Relaxed structures from a DFT study of BF3 adsorbed on Rh(211)

They can include metastable forms and reference structures, such as a clean host or a free molecule. Learned potentials proposed many of the starting structures, and made any amorphous part.

A slab (BF3Rh72), relaxed in rev-vdW-DF2 with the first 36 atoms held:
76
Lattice="10.4379 0 0 -2.0876 10.227 0 0 0 25" pbc="T T F"
Rh 9.394 0.852 6
Rh 7.307 2.557 6
Rh 5.219 4.261 6
Rh 3.131 5.966 6
Rh 1.044 7.67 6
Rh -1.044 9.375 6
Rh 3.479 0 6.778
Rh 1.392 1.704 6.778
Rh -0.696 3.409 6.778
Rh 7.654 5.114 6.778
Rh 5.567 6.818 6.778
Rh 3.479 8.523 6.778
Rh 5.915 0.852 7.556
Rh 3.827 2.557 7.556
Rh 1.74 4.261 7.556
Rh -0.348 5.966 7.556
Rh 8.002 7.67 7.556
Rh 5.915 9.375 7.556
Rh 0 0 8.334
Rh 8.35 1.704 8.334
Rh 6.263 3.409 8.334
Rh 4.175 5.114 8.334
Rh 2.088 6.818 8.334
Rh 0 8.523 8.334
Rh 2.436 0.852 9.112
Rh 0.348 2.557 9.112
Rh 8.698 4.261 9.112
Rh 6.611 5.966 9.112
Rh 4.523 7.67 9.112
Rh 2.436 9.375 9.112
Rh 6.959 0 9.89
Rh 4.871 1.704 9.89
Rh 2.783 3.409 9.89
Rh 0.696 5.114 9.89
Rh -1.392 6.818 9.89
Rh 6.959 8.523 9.89
Rh 9.382 0.837 10.655
Rh 7.292 2.541 10.653
Rh 5.207 4.247 10.656
Rh 3.12 5.952 10.657
Rh 1.033 7.656 10.655
Rh -1.054 9.363 10.656
Rh 1.374 1.682 11.392
Rh 9.722 3.385 11.393
Rh 7.633 5.089 11.394
Rh 5.549 6.794 11.398
Rh 3.46 8.498 11.393
Rh 1.375 10.203 11.394
Rh 5.922 0.838 12.197
Rh 3.826 2.553 12.178
Rh 1.738 4.258 12.175
Rh -0.353 5.964 12.178
Rh 8.01 7.67 12.17
Rh 5.918 9.368 12.191
Rh 8.354 1.71 13.024
Rh 6.261 3.403 13.036
Rh 4.173 5.113 13.04
Rh 2.084 6.817 13.043
Rh -0.002 8.522 13.039
Rh 8.348 10.225 13.037
Rh 2.422 0.842 13.69
Rh 0.338 2.548 13.69
Rh 8.689 4.252 13.692
Rh 6.604 5.942 13.697
Rh 4.505 7.656 13.689
Rh 2.424 9.365 13.691
Rh 4.821 1.667 14.412
Rh 2.744 3.368 14.414
Rh 0.661 5.069 14.412
Rh 9.017 6.772 14.411
Rh 6.889 8.488 14.431
Rh 4.842 10.218 14.432
F 10.123 0.171 16.529
B 6.927 9.64 16.472
F 7.815 0.091 16.66
F 6.967 8.392 17.029

A slab (BF3Rh72), relaxed in rev-vdW-DF2 with the first 36 atoms held:
76
Lattice="10.4379 0 0 -2.0876 10.227 0 0 0 25" pbc="T T F"
Rh 9.394 0.852 6
Rh 7.307 2.557 6
Rh 5.219 4.261 6
Rh 3.131 5.966 6
Rh 1.044 7.67 6
Rh -1.044 9.375 6
Rh 3.479 0 6.778
Rh 1.392 1.704 6.778
Rh -0.696 3.409 6.778
Rh 7.654 5.114 6.778
Rh 5.567 6.818 6.778
Rh 3.479 8.523 6.778
Rh 5.915 0.852 7.556
Rh 3.827 2.557 7.556
Rh 1.74 4.261 7.556
Rh -0.348 5.966 7.556
Rh 8.002 7.67 7.556
Rh 5.915 9.375 7.556
Rh 0 0 8.334
Rh 8.35 1.704 8.334
Rh 6.263 3.409 8.334
Rh 4.175 5.114 8.334
Rh 2.088 6.818 8.334
Rh 0 8.523 8.334
Rh 2.436 0.852 9.112
Rh 0.348 2.557 9.112
Rh 8.698 4.261 9.112
Rh 6.611 5.966 9.112
Rh 4.523 7.67 9.112
Rh 2.436 9.375 9.112
Rh 6.959 0 9.89
Rh 4.871 1.704 9.89
Rh 2.783 3.409 9.89
Rh 0.696 5.114 9.89
Rh -1.392 6.818 9.89
Rh 6.959 8.523 9.89
Rh 9.383 0.838 10.657
Rh 7.295 2.543 10.657
Rh 5.208 4.247 10.657
Rh 3.12 5.952 10.657
Rh 1.033 7.656 10.657
Rh -1.055 9.361 10.657
Rh 1.372 1.68 11.394
Rh 9.722 3.384 11.396
Rh 7.635 5.089 11.394
Rh 5.547 6.794 11.394
Rh 3.459 8.498 11.394
Rh 1.372 10.202 11.394
Rh 5.914 0.847 12.178
Rh 3.825 2.554 12.176
Rh 1.738 4.259 12.176
Rh -0.35 5.963 12.176
Rh 8 7.668 12.176
Rh 5.911 9.373 12.178
Rh 8.349 1.703 13.043
Rh 6.261 3.406 13.041
Rh 4.173 5.111 13.04
Rh 2.086 6.816 13.041
Rh -0.002 8.52 13.04
Rh 8.348 10.225 13.041
Rh 2.426 0.841 13.692
Rh 0.341 2.547 13.693
Rh 8.69 4.252 13.693
Rh 6.602 5.955 13.692
Rh 4.515 7.659 13.693
Rh 2.426 9.364 13.692
Rh 4.831 1.661 14.412
Rh 2.747 3.364 14.413
Rh 0.661 5.071 14.412
Rh 9.01 6.774 14.413
Rh 6.924 8.475 14.412
Rh 4.837 10.187 14.414
F 9.968 1.86 16.865
B 8.661 2.056 16.897
F 8.164 3.28 16.86
F 7.844 1.018 17.047

A slab (BF3Rh72), relaxed in rev-vdW-DF2 with the first 36 atoms held:
76
Lattice="10.4379 0 0 -2.0876 10.227 0 0 0 25" pbc="T T F"
Rh 9.394 0.852 6
Rh 7.307 2.557 6
Rh 5.219 4.261 6
Rh 3.131 5.966 6
Rh 1.044 7.67 6
Rh -1.044 9.375 6
Rh 3.479 0 6.778
Rh 1.392 1.704 6.778
Rh -0.696 3.409 6.778
Rh 7.654 5.114 6.778
Rh 5.567 6.818 6.778
Rh 3.479 8.523 6.778
Rh 5.915 0.852 7.556
Rh 3.827 2.557 7.556
Rh 1.74 4.261 7.556
Rh -0.348 5.966 7.556
Rh 8.002 7.67 7.556
Rh 5.915 9.375 7.556
Rh 0 0 8.334
Rh 8.35 1.704 8.334
Rh 6.263 3.409 8.334
Rh 4.175 5.114 8.334
Rh 2.088 6.818 8.334
Rh 0 8.523 8.334
Rh 2.436 0.852 9.112
Rh 0.348 2.557 9.112
Rh 8.698 4.261 9.112
Rh 6.611 5.966 9.112
Rh 4.523 7.67 9.112
Rh 2.436 9.375 9.112
Rh 6.959 0 9.89
Rh 4.871 1.704 9.89
Rh 2.783 3.409 9.89
Rh 0.696 5.114 9.89
Rh -1.392 6.818 9.89
Rh 6.959 8.523 9.89
Rh 9.383 0.838 10.657
Rh 7.295 2.543 10.657
Rh 5.208 4.248 10.657
Rh 3.12 5.952 10.657
Rh 1.032 7.656 10.658
Rh -1.055 9.361 10.657
Rh 1.372 1.68 11.394
Rh 9.723 3.384 11.393
Rh 7.634 5.09 11.393
Rh 5.547 6.794 11.394
Rh 3.459 8.498 11.394
Rh 1.372 10.203 11.394
Rh 5.913 0.85 12.177
Rh 3.825 2.554 12.177
Rh 1.737 4.259 12.177
Rh -0.351 5.962 12.181
Rh 8.001 7.667 12.177
Rh 5.913 9.372 12.177
Rh 8.349 1.703 13.04
Rh 6.261 3.407 13.04
Rh 4.173 5.112 13.041
Rh 2.086 6.816 13.04
Rh -0.001 8.521 13.04
Rh 8.349 10.224 13.041
Rh 2.427 0.841 13.692
Rh 0.34 2.545 13.692
Rh 8.688 4.249 13.692
Rh 6.601 5.955 13.692
Rh 4.514 7.66 13.693
Rh 2.427 9.365 13.693
Rh 4.835 1.66 14.414
Rh 2.748 3.363 14.412
Rh 0.661 5.067 14.416
Rh 9.007 6.775 14.416
Rh 6.921 8.479 14.412
Rh 4.835 10.183 14.413
F 8.087 3.519 16.999
B 8.917 4.53 17.177
F -0.219 4.309 17.318
F 8.447 5.764 17.317

A slab (BF3Rh72), relaxed in rev-vdW-DF2 with the first 36 atoms held:
76
Lattice="10.4379 0 0 -2.0876 10.227 0 0 0 25" pbc="T T F"
Rh 9.394 0.852 6
Rh 7.307 2.557 6
Rh 5.219 4.261 6
Rh 3.131 5.966 6
Rh 1.044 7.67 6
Rh -1.044 9.375 6
Rh 3.479 0 6.778
Rh 1.392 1.704 6.778
Rh -0.696 3.409 6.778
Rh 7.654 5.114 6.778
Rh 5.567 6.818 6.778
Rh 3.479 8.523 6.778
Rh 5.915 0.852 7.556
Rh 3.827 2.557 7.556
Rh 1.74 4.261 7.556
Rh -0.348 5.966 7.556
Rh 8.002 7.67 7.556
Rh 5.915 9.375 7.556
Rh 0 0 8.334
Rh 8.35 1.704 8.334
Rh 6.263 3.409 8.334
Rh 4.175 5.114 8.334
Rh 2.088 6.818 8.334
Rh 0 8.523 8.334
Rh 2.436 0.852 9.112
Rh 0.348 2.557 9.112
Rh 8.698 4.261 9.112
Rh 6.611 5.966 9.112
Rh 4.523 7.67 9.112
Rh 2.436 9.375 9.112
Rh 6.959 0 9.89
Rh 4.871 1.704 9.89
Rh 2.783 3.409 9.89
Rh 0.696 5.114 9.89
Rh -1.392 6.818 9.89
Rh 6.959 8.523 9.89
Rh 9.383 0.838 10.656
Rh 7.295 2.543 10.656
Rh 5.208 4.247 10.657
Rh 3.12 5.952 10.657
Rh 1.033 7.656 10.657
Rh -1.055 9.361 10.657
Rh 1.372 1.68 11.394
Rh 9.722 3.384 11.396
Rh 7.634 5.089 11.394
Rh 5.547 6.794 11.394
Rh 3.459 8.498 11.394
Rh 1.372 10.202 11.394
Rh 5.914 0.848 12.178
Rh 3.825 2.554 12.176
Rh 1.738 4.259 12.176
Rh -0.35 5.963 12.176
Rh 8 7.668 12.176
Rh 5.911 9.372 12.178
Rh 8.349 1.702 13.043
Rh 6.261 3.406 13.041
Rh 4.173 5.111 13.04
Rh 2.086 6.816 13.041
Rh -0.002 8.52 13.04
Rh 8.348 10.225 13.041
Rh 2.426 0.841 13.692
Rh 0.341 2.547 13.693
Rh 8.69 4.252 13.693
Rh 6.602 5.954 13.692
Rh 4.515 7.659 13.692
Rh 2.426 9.364 13.692
Rh 4.831 1.661 14.412
Rh 2.747 3.364 14.413
Rh 0.661 5.07 14.412
Rh 9.01 6.774 14.413
Rh 6.924 8.475 14.412
Rh 4.837 10.186 14.414
F 9.979 1.907 16.878
B 8.668 2.077 16.899
F 8.146 3.291 16.861
F 7.87 1.022 17.038

A slab (BF3Rh72), relaxed in rev-vdW-DF2 with the first 36 atoms held:
76
Lattice="10.4379 0 0 -2.0876 10.227 0 0 0 25" pbc="T T F"
Rh 9.394 0.852 6
Rh 7.307 2.557 6
Rh 5.219 4.261 6
Rh 3.131 5.966 6
Rh 1.044 7.67 6
Rh -1.044 9.375 6
Rh 3.479 0 6.778
Rh 1.392 1.704 6.778
Rh -0.696 3.409 6.778
Rh 7.654 5.114 6.778
Rh 5.567 6.818 6.778
Rh 3.479 8.523 6.778
Rh 5.915 0.852 7.556
Rh 3.827 2.557 7.556
Rh 1.74 4.261 7.556
Rh -0.348 5.966 7.556
Rh 8.002 7.67 7.556
Rh 5.915 9.375 7.556
Rh 0 0 8.334
Rh 8.35 1.704 8.334
Rh 6.263 3.409 8.334
Rh 4.175 5.114 8.334
Rh 2.088 6.818 8.334
Rh 0 8.523 8.334
Rh 2.436 0.852 9.112
Rh 0.348 2.557 9.112
Rh 8.698 4.261 9.112
Rh 6.611 5.966 9.112
Rh 4.523 7.67 9.112
Rh 2.436 9.375 9.112
Rh 6.959 0 9.89
Rh 4.871 1.704 9.89
Rh 2.783 3.409 9.89
Rh 0.696 5.114 9.89
Rh -1.392 6.818 9.89
Rh 6.959 8.523 9.89
Rh 9.383 0.838 10.657
Rh 7.295 2.543 10.657
Rh 5.208 4.248 10.657
Rh 3.12 5.952 10.657
Rh 1.033 7.656 10.657
Rh -1.055 9.36 10.658
Rh 1.372 1.68 11.394
Rh 9.722 3.385 11.394
Rh 7.636 5.089 11.392
Rh 5.547 6.794 11.392
Rh 3.46 8.498 11.394
Rh 1.372 10.203 11.394
Rh 5.913 0.849 12.177
Rh 3.825 2.554 12.177
Rh 1.737 4.258 12.177
Rh -0.351 5.963 12.177
Rh 8 7.666 12.181
Rh 5.913 9.371 12.177
Rh 8.349 1.702 13.041
Rh 6.261 3.407 13.041
Rh 4.174 5.111 13.04
Rh 2.086 6.816 13.041
Rh -0.001 8.521 13.04
Rh 8.349 10.225 13.04
Rh 2.427 0.842 13.693
Rh 0.34 2.546 13.693
Rh 8.69 4.249 13.692
Rh 6.601 5.954 13.691
Rh 4.513 7.659 13.692
Rh 2.426 9.364 13.693
Rh 4.835 1.66 14.414
Rh 2.747 3.365 14.414
Rh 0.661 5.067 14.412
Rh 9.012 6.771 14.416
Rh 6.92 8.479 14.416
Rh 4.833 10.183 14.412
F 5.986 5.172 16.986
B 6.805 6.194 17.168
F 8.109 5.988 17.307
F 6.319 7.42 17.313
